Relaxed surfaces of ScN8Zr5Cs2 (P-3m1)

Miller indices refer to the conventional cell with roughly a = 3.3 Å, c = 24.6 Å. A slab's termination, or an adsorbate's site, needn't be the most stable one. Unless it was free, the lattice is the bulk crystal's, which may come from another functional.

A (0001) slab (4 Cs, 16 N, 2 Sc and 10 Zr atoms), relaxed in r2SCAN+rVV10 with the first 22 atoms held:
32
Lattice="3.3019 0 0 0 5.719 0 0 0 40.9328" pbc="T T F"
N 1.651 0.953 13.037
N 0 3.813 13.037
Sc 0 0 14.299
Sc 1.651 2.86 14.299
N 0 1.906 15.56
N 1.651 4.766 15.56
Zr 1.651 0.953 16.996
Zr 0 3.813 16.996
N 0 0 17.956
N 1.651 2.86 17.956
Cs 0 1.906 20.408
Cs 1.651 4.766 20.408
N 0 0 22.865
N 1.651 2.86 22.865
Zr 1.651 0.953 23.833
Zr 0 3.813 23.833
N 0 1.906 25.282
N 1.651 4.766 25.282
Zr 0 0 26.575
Zr 1.651 2.86 26.575
N 1.651 0.953 27.868
N 0 3.813 27.868
Cs 1.651 1.068 8.43
N 0 0.027 10.625
N 1.651 2.835 10.674
Zr 1.651 4.753 11.546
Zr 0 1.921 11.635
Zr 1.651 4.78 29.306
Zr 0 1.896 29.396
N 0 5.697 30.244
N 1.651 2.885 30.297
Cs 0 3.916 32.593

A (10-10) slab (8 Cs, 32 N, 4 Sc and 20 Zr atoms), relaxed in r2SCAN+rVV10 with the first 40 atoms held:
64
Lattice="3.3019 0 0 0 24.5528 0 0 0 32.5839" pbc="T T F"
N 1.651 1.262 12.956
N 1.651 10.983 12.956
Zr 1.651 15.019 12.956
Zr 1.651 21.856 12.956
Zr 0 2.697 13.909
Zr 0 9.534 13.909
N 0 13.57 13.909
Cs 0 18.444 13.909
N 0 23.291 13.909
Sc 1.651 0 14.862
N 1.651 3.658 14.862
N 1.651 8.566 14.862
Zr 1.651 12.276 14.862
N 1.651 15.987 14.862
N 1.651 20.895 14.862
N 0 1.262 15.815
Cs 0 6.109 15.815
N 0 10.983 15.815
Zr 0 15.019 15.815
Zr 0 21.856 15.815
Zr 1.651 2.697 16.769
Zr 1.651 9.534 16.769
N 1.651 13.57 16.769
Cs 1.651 18.444 16.769
N 1.651 23.291 16.769
Sc 0 0 17.722
N 0 3.658 17.722
N 0 8.566 17.722
Zr 0 12.276 17.722
N 0 15.987 17.722
N 0 20.895 17.722
N 1.651 1.262 18.675
Cs 1.651 6.109 18.675
N 1.651 10.983 18.675
Zr 1.651 15.019 18.675
Zr 1.651 21.856 18.675
Zr 0 2.697 19.628
Zr 0 9.534 19.628
N 0 13.57 19.628
N 0 23.291 19.628
Cs 0 19.878 7.217
N 1.651 21.196 9.126
N 1.651 15.783 9.287
Zr 0 14.995 10.106
Zr 0 21.949 10.183
Cs 1.651 18.365 10.598
N 1.651 23.345 11.246
N 1.651 13.41 11.256
N 0 15.95 12.019
N 0 20.905 11.984
Zr 0 12.327 12.14
Sc 0 24.507 12.128
Zr 1.651 12.226 20.443
Sc 1.651 0.046 20.456
N 1.651 3.647 20.6
N 1.651 8.603 20.565
N 0 1.207 21.338
N 0 11.143 21.328
Cs 0 6.187 21.985
Zr 1.651 2.604 22.401
Zr 1.651 9.558 22.478
N 0 8.769 23.297
N 0 3.357 23.458
Cs 1.651 4.675 25.367

A (01-13) slab (8 Cs, 32 N, 4 Sc and 20 Zr atoms), relaxed in r2SCAN+rVV10 with the first 26 atoms held:
64
Lattice="3.3019 0 0 -1.6509 26.0083 0 0 0 29.7282" pbc="T T F"
Zr 1.651 22.834 12.553
N 0 24.503 12.979
N 1.651 9.03 13.337
N 0 11.626 13.44
Sc 0 0 13.463
N 1.651 14.382 13.486
N 0 16.979 13.589
N 1.651 1.505 13.947
Zr 0 3.175 14.373
Cs 0 19.927 14.578
N 1.651 22.555 14.669
Zr 1.651 10.572 14.818
Zr 0 13.476 14.813
Zr 1.651 16.379 14.808
N 1.651 4.396 14.956
Cs 0 7.024 15.047
Zr 0 23.777 15.252
N 1.651 25.446 15.679
N 0 9.973 16.037
N 1.651 12.569 16.139
Sc 1.651 0.943 16.163
N 0 15.325 16.186
N 1.651 17.922 16.288
N 0 2.449 16.646
Zr 1.651 4.118 17.073
Cs 1.651 20.87 17.278
Cs 0 18.319 8.056
N 0 15.326 8.354
Zr 1.651 14.77 9.314
N 1.651 20.871 9.283
Zr 0 21.938 9.878
N 1.651 23.721 10.46
N 1.651 16.151 10.923
Sc 0 25.028 10.91
N 0 13.521 10.957
N 0 0.638 11.394
Cs 1.651 18.986 11.54
Cs 1.651 5.813 11.777
Zr 1.651 2.079 11.87
Zr 1.651 12.726 12.027
Zr 0 15.565 12.026
N 0 21.622 11.975
N 0 3.416 12.228
Zr 0 9.785 12.306
N 0 23.472 17.361
Zr 1.651 14.251 17.482
Zr 0 17.008 17.452
Zr 0 11.399 17.642
N 0 5.309 17.697
Zr 1.651 24.811 17.749
N 1.651 0.251 18.217
Cs 1.651 8.007 18.312
N 0 13.497 18.536
Sc 0 1.874 18.701
N 1.651 10.92 18.748
N 1.651 16.109 18.741
N 1.651 3.169 19.162
Zr 0 4.904 19.779
Zr 0 14.767 20.164
N 1.651 5.91 20.481
Zr 1.651 11.682 20.785
N 1.651 13.934 20.994
N 0 10.82 21.503
Cs 0 7.965 22.173

A (01-13) slab (12 Cs, 48 N, 6 Sc and 30 Zr atoms), relaxed in r2SCAN+rVV10 with the first 26 atoms held:
96
Lattice="3.3019 0 0 -1.6509 26.0083 0 0 0 35.1271" pbc="T T F"
Zr 0 23.777 15.252
N 1.651 25.446 15.679
N 0 9.973 16.037
N 1.651 12.569 16.139
Sc 1.651 0.943 16.163
N 0 15.325 16.186
N 1.651 17.922 16.288
N 0 2.449 16.646
Zr 1.651 4.118 17.073
Cs 1.651 20.87 17.278
N 0 23.499 17.369
Zr 0 11.516 17.517
Zr 1.651 14.419 17.512
Zr 0 17.322 17.508
N 0 5.339 17.656
Cs 1.651 7.968 17.747
Zr 1.651 24.72 17.952
N 1.651 0.381 18.378
N 1.651 10.916 18.736
N 0 13.512 18.839
Sc 0 1.886 18.862
N 1.651 16.269 18.885
N 0 18.865 18.988
N 1.651 3.392 19.346
Zr 0 5.061 19.772
Cs 0 21.813 19.977
Cs 0 18.488 7.857
N 0 15.521 8.389
N 1.651 20.954 9.193
Zr 1.651 14.918 9.332
Zr 0 22.004 9.833
N 1.651 23.735 10.487
N 0 13.605 10.953
N 1.651 16.202 10.995
Sc 0 25.053 10.971
N 0 0.632 11.434
Cs 1.651 19 11.381
Cs 1.651 5.757 11.466
Zr 1.651 2.066 11.919
N 0 21.616 11.922
Zr 1.651 12.799 12.011
Zr 0 15.607 12.082
N 0 3.443 12.239
Zr 0 9.909 12.254
Zr 1.651 22.791 12.535
N 0 24.525 13.047
N 1.651 9.145 13.212
N 0 11.708 13.45
N 1.651 14.407 13.533
Sc 1.651 25.943 13.549
N 0 17.016 13.655
N 1.651 1.541 13.947
Zr 0 3.259 14.385
Cs 0 19.847 14.407
Cs 0 6.995 14.74
N 1.651 22.57 14.683
Zr 0 13.478 14.801
Zr 1.651 16.398 14.815
N 1.651 4.43 14.946
Zr 1.651 10.65 14.873
Zr 0 15.304 20.126
N 1.651 24.374 20.067
Zr 1.651 18.266 20.171
Zr 1.651 12.402 20.258
N 1.651 6.255 20.375
Zr 0 25.565 20.616
Cs 0 8.98 20.725
N 0 1.259 21.064
N 0 11.825 21.43
N 1.651 14.406 21.381
Sc 1.651 2.869 21.469
N 0 17.181 21.523
N 1.651 19.698 21.847
N 0 4.277 21.982
Zr 1.651 6.011 22.52
N 0 25.34 22.75
Zr 1.651 16.092 22.782
Zr 0 18.813 22.892
Zr 0 13.245 23.03
Zr 0 0.706 23.088
N 0 7.169 23.178
Cs 1.651 22.972 23.216
N 1.651 2.132 23.576
N 0 15.297 23.805
Sc 0 3.706 24.044
Cs 1.651 9.867 23.978
N 1.651 12.76 24.128
N 1.651 17.81 24.173
N 1.651 5.007 24.549
Zr 0 6.683 25.248
Zr 0 16.448 25.504
N 1.651 7.662 25.998
Zr 1.651 13.334 26.206
N 1.651 15.557 26.319
N 0 12.413 26.872
Cs 0 9.629 27.766

A (01-11) slab (8 Cs, 32 N, 4 Sc and 20 Zr atoms), relaxed in r2SCAN+rVV10 with the first 42 atoms held:
64
Lattice="3.3019 0 0 -1.6509 24.7188 0 0 0 32.671" pbc="T T F"
Zr 1.651 22.481 12.529
Zr 0 12.856 12.691
Zr 1.651 3.23 12.852
Zr 1.651 15.69 13.32
N 0 24.017 13.31
N 0 4.295 13.688
N 1.651 11.681 13.787
Cs 0 19.202 13.871
Sc 0 0.662 14.111
Cs 1.651 6.84 14.351
N 0 14.361 14.434
N 1.651 21.747 14.534
N 1.651 2.025 14.912
Zr 0 10.352 14.901
N 1.651 16.872 15.102
Zr 0 22.812 15.369
Zr 1.651 13.186 15.531
Zr 0 3.561 15.692
N 1.651 9.501 15.96
Zr 0 16.021 16.16
N 1.651 24.348 16.15
N 1.651 4.625 16.528
N 0 12.012 16.627
Cs 1.651 19.533 16.711
Sc 1.651 0.992 16.951
Cs 0 7.17 17.191
N 1.651 14.691 17.275
N 0 22.078 17.374
Zr 1.651 10.683 17.742
N 0 2.356 17.752
N 0 17.203 17.942
Zr 1.651 23.143 18.21
Zr 0 13.517 18.371
Zr 1.651 3.892 18.533
N 0 9.832 18.8
Zr 1.651 16.351 19.001
N 0 24.678 18.991
N 0 4.956 19.368
N 1.651 12.343 19.468
Sc 0 1.323 19.791
Cs 1.651 7.501 20.031
N 0 15.022 20.115
Cs 0 19.88 7.07
N 1.651 21.443 8.794
N 1.651 16.056 9.571
Zr 0 22.303 9.757
Zr 0 15.355 10.469
Cs 1.651 18.761 10.597
N 1.651 23.828 10.677
Sc 1.651 0.326 11.433
N 0 21.446 11.65
N 1.651 13.859 11.745
N 0 1.8 12.188
N 0 16.503 12.271
N 1.651 2.591 20.429
Zr 0 10.887 20.644
Zr 1.651 13.713 21.094
Zr 0 4.261 21.34
N 1.651 10.08 21.602
N 1.651 5.229 22.089
N 0 12.727 22.063
Zr 1.651 11.209 23.428
Cs 0 7.503 23.657
N 0 10.525 24.287

A (10-11) slab (8 Cs, 32 N, 4 Sc and 20 Zr atoms), relaxed in r2SCAN+rVV10 with the first 42 atoms held:
64
Lattice="3.3019 0 0 1.6509 24.7188 0 0 0 32.6581" pbc="T T F"
N 1.651 0.481 12.546
Cs 1.651 17.769 12.64
Zr 3.302 11.532 12.874
N 1.651 22.583 13.201
N 3.302 15.218 13.303
Zr 3.302 1.797 13.659
N 1.651 10.138 13.671
N 3.302 20.093 13.871
Zr 1.651 14.146 14.138
Sc 3.302 23.726 14.294
Zr 3.302 8.588 14.45
N 1.651 2.641 14.717
N 3.302 12.596 14.917
Zr 1.651 20.937 14.929
N 1.651 7.516 15.285
N 3.302 0.151 15.386
Cs 3.302 17.438 15.481
Zr 1.651 11.202 15.714
Cs 3.302 4.965 15.947
N 3.302 22.253 16.041
N 1.651 14.887 16.143
Zr 1.651 1.466 16.499
N 3.302 9.807 16.511
N 1.651 19.763 16.711
Zr 3.302 13.815 16.978
Sc 1.651 23.396 17.134
Zr 1.651 8.257 17.29
N 3.302 2.31 17.557
N 1.651 12.266 17.757
Zr 3.302 20.607 17.769
N 3.302 7.185 18.125
N 3.302 24.539 18.227
Cs 1.651 17.107 18.321
Zr 3.302 10.871 18.554
Cs 1.651 4.634 18.787
N 1.651 21.922 18.882
N 3.302 14.556 18.983
Zr 3.302 1.135 19.34
N 1.651 9.476 19.351
Zr 1.651 13.485 19.818
Sc 3.302 23.065 19.974
Zr 3.302 7.926 20.13
N 3.302 20.883 8.359
Cs 3.302 18.056 9.057
Zr 1.651 21.554 9.27
N 1.651 15.462 10.584
N 3.302 22.9 10.6
N 1.651 20.322 11.026
Zr 3.302 14.548 11.301
Sc 1.651 23.93 11.549
Zr 3.302 21.199 12.004
N 1.651 12.752 12.193
N 1.651 1.963 20.429
N 3.302 12 20.55
N 1.651 24.152 20.924
N 1.651 6.906 20.96
Zr 1.651 10.53 21.236
N 3.302 9.367 21.991
Zr 1.651 0.736 22.105
Cs 3.302 4.338 22.104
Zr 1.651 7.655 22.964
N 3.302 1.367 23.244
N 3.302 6.79 23.695
Cs 1.651 2.389 25.317

A (01-12) slab (8 Cs, 32 N, 4 Sc and 20 Zr atoms), relaxed in r2SCAN+rVV10 with the first 40 atoms held:
64
Lattice="3.3019 0 0 0 25.2101 0 0 0 31.9882" pbc="T T F"
N 1.651 1.445 12.459
N 0 21.648 12.646
N 0 11.562 13.038
Zr 0 3.059 13.062
N 1.651 14.297 13.38
Zr 1.651 22.8 13.357
N 1.651 4.211 13.772
N 0 16.867 13.76
N 0 24.414 13.96
Cs 0 6.814 14.144
Zr 1.651 10.367 14.295
Sc 1.651 0.649 14.602
Zr 0 13.254 14.602
Zr 1.651 16.141 14.908
Cs 0 19.693 15.059
N 0 2.094 15.244
N 0 9.64 15.443
N 1.651 22.297 15.431
Zr 1.651 3.708 15.846
N 1.651 12.21 15.823
Zr 0 23.448 16.142
N 0 14.946 16.165
N 1.651 17.516 16.545
N 0 4.86 16.557
N 1.651 25.062 16.744
Cs 1.651 7.463 16.929
Zr 0 11.015 17.08
Sc 0 1.297 17.387
Zr 1.651 13.902 17.387
Zr 0 16.79 17.693
Cs 1.651 20.342 17.844
N 1.651 2.742 18.029
N 1.651 10.289 18.228
N 0 22.945 18.216
Zr 0 4.356 18.631
N 0 12.859 18.608
N 1.651 15.594 18.95
Zr 1.651 24.097 18.927
N 1.651 5.508 19.342
N 0 0.501 19.529
N 0 15.6 8.388
Cs 0 18.639 8.483
Zr 1.651 14.987 9.312
N 1.651 21.145 9.909
Zr 0 22.162 10.596
N 0 13.615 10.838
N 1.651 16.281 11.001
N 1.651 23.862 11.364
Zr 1.651 12.744 11.914
Sc 0 25.154 11.923
Cs 1.651 19.074 11.95
Zr 0 15.604 12.055
Zr 1.651 11.552 19.934
Cs 0 8.082 20.038
Sc 1.651 2.002 20.065
Zr 0 14.412 20.074
N 0 3.294 20.624
N 0 10.875 20.987
N 1.651 13.541 21.151
Zr 1.651 4.995 21.393
N 0 6.011 22.08
Zr 0 12.169 22.677
Cs 1.651 8.518 23.505
N 1.651 11.556 23.6
